Relaxed point defects in GaAsO4 (P3121)

Each is one defect in a periodic cell, named by the atoms that it adds and removes. Nearby atoms may have rearranged, and its site needn't be the most stable one. Unless it was free, the lattice is the bulk crystal's, which may come from another functional.

One O vacancy (As12Ga12O47), relaxed in r2SCAN:
71
Lattice="-9.9983 0 0 4.9991 -8.6588 0 -14.9974 8.6588 11.441" pbc="T T T"
Ga -1.115 -1.915 0.035
O -6.895 -6.06 0.533
O -1.902 -6.119 0.531
O -4.362 -1.799 0.539
O -9.384 -1.697 0.589
O -4.519 -7.088 1.332
O 0.504 -6.927 1.465
O -6.989 -2.614 1.48
O -1.981 -2.59 1.509
As -6.096 -6.756 1.843
As -1.109 -6.72 1.896
As -8.595 -2.379 1.916
As -3.603 -2.397 1.917
O -9.217 -3.881 2.347
O -11.741 0.423 2.32
O -4.211 -3.897 2.368
O -6.702 0.44 2.37
O -6.221 -5.749 3.186
O -1.326 -5.665 3.193
O -3.825 -1.363 3.23
O -8.778 -1.379 3.261
Ga -10.264 -4.299 3.794
Ga -5.249 -4.333 3.818
Ga -12.752 0.006 3.799
Ga -7.724 -0.001 3.828
O -11.28 -2.907 4.397
O -13.841 1.37 4.353
O -8.805 1.363 4.386
O -6.34 -3.004 4.451
O -11.759 -0.415 5.287
O -6.712 -0.439 5.291
O -14.273 3.889 5.267
O -9.241 3.875 5.286
As -11.119 -1.907 5.746
As -13.66 2.385 5.685
As -8.626 2.374 5.724
As -6.143 -1.951 5.759
O -12.038 2.601 6.091
O -4.524 -1.741 6.169
O -9.529 -1.631 6.216
O -7.019 2.602 6.156
O -14.409 1.734 7.049
O -11.912 -2.601 7.064
O -6.941 -2.517 7.13
O -9.422 1.719 7.065
Ga -11.182 1.901 7.542
Ga -13.634 -2.389 7.636
Ga -16.125 1.973 7.639
Ga -8.638 -2.167 7.745
O -11.823 0.308 8.166
O -19.32 4.657 8.156
O -16.87 0.463 8.309
O -14.255 4.835 8.254
O -11.252 2.955 9.045
O -13.758 -1.308 9.118
O -16.235 3.133 9.059
O -8.835 -1.057 9.194
As -12.766 -0.013 9.53
As -20.243 4.224 9.495
As -15.241 4.398 9.544
As -17.814 0.222 9.722
O -13.761 1.273 9.961
O -16.267 5.642 10.021
O -21.226 5.46 10.05
O -19.191 3.727 10.717
O -16.71 -0.388 10.877
O -11.765 -0.317 10.857
O -14.288 3.993 10.877
Ga -18.554 2.131 11.308
Ga -13.627 2.382 11.422
Ga -21.098 6.667 11.429
